Relaxed structures from a DFT study of Ti on Si's site at the Lomer edge dislocation in Si (Fd-3m)

They can include metastable forms and reference structures, such as a clean host or a free molecule. Learned potentials proposed many of the starting structures, and made any amorphous part.

The defect in the dipole's cell (Si559Ti, charge +2), relaxed in r2SCAN:
560
Lattice="19.118 -19.3038 -1.9265 19.1181 19.3038 1.9234 0 0 15.3992" pbc="T T T"
Si 19.19 -17.248 -0.002
Si 21.206 -15.864 -0.002
Si 17.375 -15.843 -0.003
Si 15.895 -11.676 -0.003
Si 19.627 -11.735 -0.003
Si 23.467 -11.728 -0.002
Si 12.118 -11.564 -0.003
Si 25.447 -10.365 -0.002
Si 14.046 -10.295 -0.002
Si 17.785 -10.309 -0.003
Si 21.55 -10.339 -0.003
Si 8.273 -6.467 0
Si 12.114 -6.47 -0.001
Si 15.831 -6.297 -0.003
Si 19.552 -6.163 -0.003
Si 23.412 -6.148 -0.003
Si 27.362 -6.037 -0.002
Si 31.286 -6.047 -0.002
Si 10.196 -5.231 0
Si 6.491 -5.016 0.001
Si 13.902 -5.015 -0.001
Si 17.592 -4.799 -0.002
Si 21.424 -4.768 -0.003
Si 25.31 -4.727 -0.003
Si 33.342 -4.743 -0.002
Si 29.333 -4.587 -0.002
Si 9.008 -1.234 0
Si 11.391 -1.236 0.001
Si 5.41 -0.759 0
Si 14.999 -0.751 -0.001
Si 1.54 -0.706 0
Si 18.928 -0.659 -0.002
Si 26.751 -0.748 -0.003
Si 35.903 -0.669 -0.003
Si 31.963 -0.566 -0.003
Si 23.086 -0.321 -0.003
Si 18.844 -18.591 1.924
Si 17.575 -14.486 1.922
Si 21.391 -14.493 1.922
Si 19.526 -13.104 1.922
Si 23.391 -13.131 1.922
Si 15.822 -12.99 1.921
Si 10.187 -9.018 1.92
Si 14.049 -9.008 1.922
Si 17.79 -8.968 1.92
Si 21.555 -8.944 1.92
Si 25.451 -8.93 1.922
Si 29.315 -8.93 1.923
Si 8.262 -7.743 1.924
Si 12.124 -7.747 1.922
Si 15.897 -7.614 1.921
Si 23.475 -7.558 1.919
Si 19.638 -7.541 1.918
Si 27.381 -7.484 1.922
Si 10.197 -3.987 1.925
Si 6.588 -3.714 1.925
Si 13.808 -3.713 1.923
Si 17.41 -3.435 1.916
Si 21.29 -3.348 1.888
Si 25.196 -3.334 1.93
Si 33.474 -3.347 1.924
Si 29.36 -3.157 1.949
Si 8.51 -2.47 1.923
Si 11.886 -2.469 1.925
Si 4.988 -2.091 1.925
Si 15.415 -2.087 1.923
Si 19.235 -2.025 1.913
Si 35.572 -2.022 1.923
Si 23.155 -1.906 1.855
Si 31.578 -1.909 1.929
Si 7.934 1.901 1.925
Si 12.443 1.898 1.924
Si 3.933 2.026 1.925
Si 16.439 2.025 1.924
Si 20.282 2.063 1.917
Si 34.504 2.095 1.921
Si 27.58 2.396 1.896
Si 30.977 2.477 1.927
Si 10.187 3.114 1.924
Si 6.038 3.348 1.924
Si 14.336 3.346 1.925
Si 18.276 3.446 1.928
Si 25.628 3.638 1.909
Si 32.905 3.721 1.921
Si 29.254 3.958 1.901
Si 8.255 7.486 1.924
Si 12.128 7.483 1.925
Si 16.032 7.572 1.926
Si 19.864 7.577 1.928
Si 23.608 7.62 1.924
Si 27.364 7.732 1.917
Si 10.193 8.926 1.925
Si 14.055 8.934 1.925
Si 17.945 8.967 1.926
Si 21.72 8.985 1.925
Si 25.453 9.011 1.923
Si 29.303 9.002 1.919
Si 23.682 13 1.924
Si 16.114 13.137 1.925
Si 19.979 13.112 1.924
Si 18.114 14.499 1.924
Si 21.928 14.494 1.924
Si 27.151 -1.967 1.955
Si 23.896 2.091 2.014
Si 22.036 3.54 1.968
Si 19.197 -17.248 3.848
Si 21.211 -15.863 3.847
Si 17.385 -15.841 3.848
Si 15.895 -11.676 3.846
Si 19.627 -11.734 3.846
Si 23.466 -11.728 3.847
Si 12.116 -11.571 3.84
Si 25.447 -10.366 3.847
Si 14.043 -10.299 3.844
Si 17.784 -10.309 3.844
Si 21.55 -10.338 3.845
Si 8.273 -6.469 3.849
Si 12.112 -6.474 3.848
Si 15.831 -6.299 3.845
Si 19.556 -6.155 3.831
Si 23.403 -6.156 3.845
Si 10.196 -5.232 3.849
Si 6.492 -5.016 3.85
Si 13.9 -5.018 3.847
Si 17.591 -4.797 3.841
Si 21.429 -4.754 3.818
Si 25.302 -4.743 3.846
Si 33.341 -4.743 3.849
Si 9.002 -1.237 3.85
Si 14.974 -0.76 3.847
Si 1.54 -0.706 3.85
Si 18.851 -0.7 3.844
Si 22.726 -0.671 3.842
Si 35.903 -0.668 3.847
Si 26.677 -0.574 3.839
Si 31.963 -0.552 3.848
Si 7.542 0.551 3.85
Si 12.841 0.551 3.849
Si 3.6 0.673 3.85
Si 16.788 0.674 3.849
Si 20.669 0.722 3.843
Si 34.092 0.763 3.848
Si 30.499 1.234 3.849
Si 10.189 4.574 3.849
Si 6.165 4.745 3.849
Si 25.592 4.98 3.833
Si 33.013 5.022 3.845
Si 29.29 5.208 3.832
Si 8.227 6.038 3.849
Si 12.15 6.036 3.85
Si 23.681 6.302 3.846
Si 27.374 6.448 3.836
Si 31.216 6.453 3.837
Si 21.723 10.323 3.85
Si 25.453 10.296 3.847
Si 19.878 11.745 3.85
Si 23.612 11.686 3.849
Si 22.122 15.85 3.849
Si 18.297 15.869 3.849
Si 20.309 17.255 3.848
Si 31.291 -6.056 3.857
Si 27.361 -6.043 3.851
Si 29.338 -4.605 3.863
Si 11.383 -1.239 3.85
Si 5.41 -0.759 3.85
Si 24.537 0.758 3.878
Si 28.118 1.223 3.852
Si 14.211 4.742 3.851
Si 18.098 4.813 3.854
Si 21.882 4.863 3.888
Si 16.101 6.172 3.852
Si 19.943 6.229 3.867
Si 14.06 10.366 3.85
Si 17.953 10.355 3.852
Si 16.035 11.738 3.85
Si 12.136 11.813 3.851
Si 18.846 -18.591 5.773
Si 17.579 -14.484 5.772
Si 21.392 -14.492 5.772
Si 19.528 -13.102 5.772
Si 23.392 -13.13 5.772
Si 15.826 -12.988 5.773
Si 10.184 -9.026 5.773
Si 14.045 -9.015 5.771
Si 17.791 -8.965 5.765
Si 21.551 -8.947 5.77
Si 25.448 -8.932 5.772
Si 29.314 -8.931 5.774
Si 12.121 -7.752 5.773
Si 8.264 -7.744 5.775
Si 15.893 -7.617 5.77
Si 23.47 -7.562 5.769
Si 19.639 -7.536 5.76
Si 27.378 -7.488 5.774
Si 10.191 -3.989 5.774
Si 6.584 -3.716 5.775
Si 13.798 -3.719 5.773
Si 17.385 -3.448 5.77
Si 21.218 -3.425 5.769
Si 25.167 -3.349 5.771
Si 33.465 -3.344 5.773
Si 29.323 -3.124 5.773
Si 8.505 -2.471 5.774
Si 11.879 -2.471 5.775
Si 4.985 -2.091 5.775
Si 15.399 -2.091 5.773
Si 19.204 -2.041 5.771
Si 23.066 -2.017 5.772
Si 35.568 -2.02 5.772
Si 27.065 -1.908 5.774
Si 31.568 -1.9 5.773
Si 7.936 1.9 5.774
Si 12.444 1.898 5.774
Si 3.936 2.026 5.774
Si 16.445 2.023 5.774
Si 20.304 2.053 5.773
Si 24.105 2.094 5.789
Si 34.52 2.096 5.771
Si 27.624 2.465 5.773
Si 31 2.473 5.771
Si 10.189 3.114 5.774
Si 6.04 3.348 5.774
Si 14.34 3.345 5.775
Si 18.291 3.438 5.776
Si 22.118 3.462 5.778
Si 25.707 3.712 5.778
Si 32.922 3.72 5.771
Si 29.309 3.984 5.771
Si 8.255 7.485 5.774
Si 12.128 7.483 5.775
Si 16.033 7.573 5.777
Si 19.862 7.584 5.788
Si 23.616 7.619 5.771
Si 27.367 7.73 5.763
Si 10.193 8.926 5.775
Si 14.055 8.934 5.776
Si 17.943 8.971 5.782
Si 21.725 8.984 5.773
Si 25.458 9.012 5.773
Si 29.305 9.001 5.766
Si 23.683 12.999 5.774
Si 16.114 13.14 5.774
Si 19.98 13.112 5.775
Si 18.114 14.499 5.775
Si 21.929 14.493 5.774
Si 19.197 -17.248 7.698
Si 21.211 -15.863 7.697
Si 17.386 -15.841 7.697
Si 15.899 -11.67 7.697
Si 19.626 -11.733 7.697
Si 23.465 -11.728 7.697
Si 12.118 -11.57 7.706
Si 25.445 -10.366 7.698
Si 14.045 -10.296 7.703
Si 17.789 -10.3 7.697
Si 21.548 -10.337 7.697
Si 8.271 -6.47 7.7
Si 12.108 -6.476 7.698
Si 15.823 -6.304 7.696
Si 19.533 -6.182 7.696
Si 23.397 -6.164 7.697
Si 27.353 -6.04 7.697
Si 31.279 -6.043 7.697
Si 10.193 -5.233 7.7
Si 6.49 -5.016 7.701
Si 13.895 -5.02 7.698
Si 17.581 -4.805 7.697
Si 21.401 -4.796 7.697
Si 25.291 -4.743 7.697
Si 33.336 -4.74 7.698
Si 29.317 -4.581 7.697
Si 9.001 -1.238 7.699
Si 11.381 -1.239 7.7
Si 5.41 -0.759 7.7
Si 14.971 -0.76 7.698
Si 1.54 -0.706 7.699
Si 18.845 -0.704 7.698
Si 22.725 -0.667 7.697
Si 35.905 -0.667 7.697
Si 26.67 -0.558 7.697
Si 31.965 -0.55 7.697
Si 7.542 0.551 7.699
Si 12.84 0.55 7.7
Si 3.6 0.673 7.7
Si 16.785 0.672 7.7
Si 20.666 0.713 7.699
Si 24.54 0.759 7.699
Si 34.095 0.764 7.696
Si 28.127 1.232 7.697
Si 30.507 1.239 7.697
Si 10.19 4.574 7.699
Si 6.166 4.745 7.699
Si 14.214 4.741 7.7
Si 18.106 4.807 7.7
Si 21.921 4.817 7.699
Si 25.606 5.023 7.697
Si 33.018 5.022 7.696
Si 29.31 5.23 7.697
Si 8.228 6.038 7.699
Si 12.152 6.035 7.699
Si 16.107 6.168 7.699
Si 19.97 6.2 7.7
Si 23.682 6.31 7.699
Si 27.394 6.47 7.698
Si 31.232 6.468 7.697
Si 21.729 10.32 7.699
Si 25.456 10.296 7.698
Si 14.061 10.364 7.703
Si 17.948 10.363 7.7
Si 16.032 11.742 7.7
Si 19.881 11.743 7.699
Si 23.614 11.686 7.699
Si 12.138 11.808 7.705
Si 22.119 15.85 7.699
Si 18.293 15.87 7.699
Si 20.307 17.256 7.698
Si 18.844 -18.591 9.623
Si 17.575 -14.485 9.623
Si 21.39 -14.492 9.622
Si 19.526 -13.102 9.623
Si 23.39 -13.13 9.623
Si 15.824 -12.987 9.622
Si 10.187 -9.018 9.628
Si 14.049 -9.007 9.625
Si 17.792 -8.964 9.628
Si 21.552 -8.946 9.624
Si 25.448 -8.932 9.623
Si 29.314 -8.932 9.621
Si 8.262 -7.743 9.626
Si 12.124 -7.747 9.628
Si 15.897 -7.612 9.626
Si 23.47 -7.562 9.625
Si 19.64 -7.535 9.634
Si 27.379 -7.488 9.621
Si 10.191 -3.988 9.625
Si 6.584 -3.715 9.625
Si 13.798 -3.718 9.623
Si 17.385 -3.449 9.623
Si 21.218 -3.426 9.624
Si 25.167 -3.349 9.622
Si 33.465 -3.344 9.622
Si 29.323 -3.125 9.622
Si 8.505 -2.47 9.625
Si 11.879 -2.471 9.625
Si 4.985 -2.091 9.625
Si 15.399 -2.09 9.624
Si 19.204 -2.041 9.626
Si 23.066 -2.017 9.623
Si 35.568 -2.02 9.621
Si 27.066 -1.909 9.62
Si 31.568 -1.9 9.621
Si 7.936 1.9 9.624
Si 12.444 1.898 9.624
Si 3.936 2.026 9.624
Si 16.445 2.023 9.625
Si 20.304 2.053 9.624
Si 24.105 2.094 9.609
Si 34.52 2.097 9.621
Si 27.624 2.464 9.62
Si 31 2.472 9.623
Si 10.189 3.114 9.624
Si 6.04 3.348 9.624
Si 14.34 3.345 9.625
Si 18.291 3.438 9.625
Si 22.118 3.462 9.622
Si 25.707 3.712 9.617
Si 32.921 3.72 9.622
Si 29.309 3.984 9.623
Si 8.254 7.485 9.624
Si 12.129 7.481 9.624
Si 16.035 7.57 9.623
Si 19.863 7.583 9.612
Si 23.616 7.62 9.626
Si 27.369 7.731 9.631
Si 10.193 8.923 9.624
Si 14.058 8.928 9.623
Si 17.944 8.971 9.618
Si 21.726 8.984 9.627
Si 25.458 9.013 9.624
Si 29.306 9.002 9.629
Si 23.681 12.999 9.624
Si 16.11 13.141 9.625
Si 19.978 13.112 9.623
Si 18.112 14.5 9.623
Si 21.927 14.494 9.624
Si 19.19 -17.248 11.548
Si 21.206 -15.863 11.547
Si 17.375 -15.842 11.547
Si 15.895 -11.675 11.548
Si 19.626 -11.734 11.548
Si 23.466 -11.728 11.548
Si 12.118 -11.564 11.549
Si 25.447 -10.366 11.548
Si 14.046 -10.295 11.549
Si 17.785 -10.309 11.549
Si 21.55 -10.338 11.549
Si 23.404 -6.156 11.549
Si 31.291 -6.056 11.538
Si 27.361 -6.043 11.544
Si 25.302 -4.743 11.548
Si 33.342 -4.744 11.545
Si 29.338 -4.605 11.532
Si 9.002 -1.237 11.55
Si 5.41 -0.759 11.55
Si 14.974 -0.76 11.549
Si 1.54 -0.706 11.549
Si 35.903 -0.668 11.546
Si 31.963 -0.551 11.546
Si 7.542 0.551 11.549
Si 3.6 0.673 11.549
Si 24.538 0.758 11.52
Si 34.092 0.764 11.544
Si 28.117 1.223 11.542
Si 30.498 1.234 11.545
Si 10.189 4.574 11.549
Si 6.165 4.745 11.549
Si 14.211 4.742 11.549
Si 18.098 4.812 11.546
Si 21.882 4.862 11.511
Si 33.014 5.023 11.545
Si 8.227 6.038 11.549
Si 12.15 6.036 11.549
Si 16.102 6.17 11.548
Si 19.944 6.228 11.534
Si 21.724 10.323 11.549
Si 25.454 10.296 11.549
Si 14.062 10.363 11.545
Si 17.953 10.354 11.547
Si 16.035 11.737 11.547
Si 19.878 11.745 11.549
Si 23.612 11.687 11.55
Si 12.138 11.808 11.543
Si 22.119 15.85 11.549
Si 18.294 15.87 11.548
Si 20.307 17.256 11.548
Si 8.273 -6.467 11.55
Si 12.114 -6.469 11.55
Si 15.832 -6.296 11.551
Si 19.557 -6.155 11.562
Si 10.196 -5.231 11.551
Si 6.491 -5.015 11.551
Si 13.902 -5.014 11.551
Si 17.593 -4.795 11.555
Si 21.43 -4.753 11.576
Si 11.383 -1.239 11.55
Si 18.851 -0.7 11.551
Si 22.726 -0.671 11.552
Si 26.678 -0.574 11.555
Si 12.842 0.551 11.55
Si 16.788 0.674 11.551
Si 20.669 0.722 11.555
Si 25.592 4.981 11.561
Si 29.29 5.208 11.561
Si 23.682 6.303 11.553
Si 27.374 6.449 11.559
Si 31.216 6.454 11.556
Si 29.361 -3.157 13.446
Si 27.151 -1.967 13.44
Si 23.897 2.091 13.384
Si 22.037 3.54 13.432
Si 18.843 -18.592 13.473
Si 17.573 -14.487 13.472
Si 21.39 -14.493 13.472
Si 19.525 -13.104 13.472
Si 23.39 -13.131 13.472
Si 15.82 -12.991 13.472
Si 10.187 -9.015 13.474
Si 14.049 -9.008 13.473
Si 17.791 -8.967 13.473
Si 21.555 -8.944 13.473
Si 25.451 -8.93 13.473
Si 29.315 -8.93 13.472
Si 8.261 -7.742 13.475
Si 12.125 -7.746 13.475
Si 15.897 -7.614 13.474
Si 23.475 -7.558 13.475
Si 19.639 -7.54 13.476
Si 27.381 -7.485 13.473
Si 10.197 -3.986 13.475
Si 6.587 -3.714 13.476
Si 13.809 -3.711 13.475
Si 17.41 -3.434 13.478
Si 21.29 -3.348 13.505
Si 25.196 -3.334 13.463
Si 33.474 -3.349 13.47
Si 8.51 -2.469 13.476
Si 11.887 -2.469 13.475
Si 4.987 -2.091 13.475
Si 15.415 -2.086 13.475
Si 19.235 -2.024 13.485
Si 35.572 -2.022 13.471
Si 23.156 -1.905 13.539
Si 31.579 -1.909 13.465
Si 7.934 1.9 13.474
Si 12.443 1.898 13.475
Si 3.933 2.026 13.474
Si 16.439 2.024 13.476
Si 20.282 2.062 13.481
Si 34.504 2.096 13.471
Si 27.579 2.396 13.498
Si 30.977 2.478 13.466
Si 10.187 3.114 13.475
Si 6.037 3.348 13.474
Si 14.337 3.346 13.475
Si 18.277 3.445 13.473
Si 25.628 3.639 13.486
Si 32.905 3.723 13.469
Si 29.253 3.958 13.492
Si 8.254 7.485 13.474
Si 12.128 7.483 13.473
Si 16.032 7.572 13.473
Si 19.864 7.577 13.471
Si 23.608 7.62 13.474
Si 27.363 7.732 13.477
Si 10.192 8.926 13.474
Si 14.054 8.934 13.473
Si 17.944 8.967 13.473
Si 21.72 8.985 13.475
Si 25.453 9.012 13.474
Si 29.303 9.002 13.477
Si 23.682 13 13.474
Si 16.115 13.137 13.472
Si 19.979 13.112 13.474
Si 18.113 14.499 13.473
Si 21.928 14.494 13.474
Si 7.543 0.551 15.399
Si 12.853 0.552 15.4
Si 3.6 0.673 15.399
Si 16.821 0.681 15.4
Si 20.781 0.752 15.399
Si 34.089 0.76 15.396
Si 28.142 1.102 15.397
Si 30.532 1.243 15.396
Ti 25.141 1.312 15.399
Si 10.188 4.575 15.399
Si 6.165 4.745 15.399
Si 14.21 4.743 15.4
Si 18.095 4.812 15.4
Si 21.891 4.839 15.399
Si 25.576 4.98 15.397
Si 33.01 5.021 15.395
Si 29.294 5.227 15.396
Si 8.227 6.039 15.399
Si 12.149 6.037 15.399
Si 16.099 6.173 15.399
Si 19.95 6.216 15.4
Si 23.671 6.305 15.399
Si 27.367 6.446 15.397
Si 31.222 6.463 15.396
Si 21.723 10.322 15.399
Si 25.452 10.297 15.398
Si 14.06 10.366 15.398
Si 17.952 10.355 15.399
Si 16.035 11.738 15.398
Si 19.878 11.744 15.399
Si 23.611 11.687 15.399
Si 12.136 11.813 15.397
Si 22.121 15.849 15.399
Si 18.297 15.869 15.398
Si 20.309 17.255 15.398
